Relaxed surfaces of BaSrZn (P4/nmm)

Miller indices refer to the conventional cell with roughly a = 4.1 Å, c = 14.5 Å. A slab's termination, or an adsorbate's site, needn't be the most stable one. Unless it was free, the lattice is the bulk crystal's, which may come from another functional.

A (001) slab (2 Ba, 2 Sr and 2 Zn atoms), relaxed in r2SCAN+rVV10:
6
Lattice="4.014 0 0 0 4.014 0 0 0 26.6716" pbc="T T F"
Ba 3.011 3.011 7.884
Zn 1.004 1.004 9.803
Sr 3.011 3.011 11.637
Sr 1.004 1.004 15.035
Zn 3.011 3.011 16.869
Ba 1.004 1.004 18.788
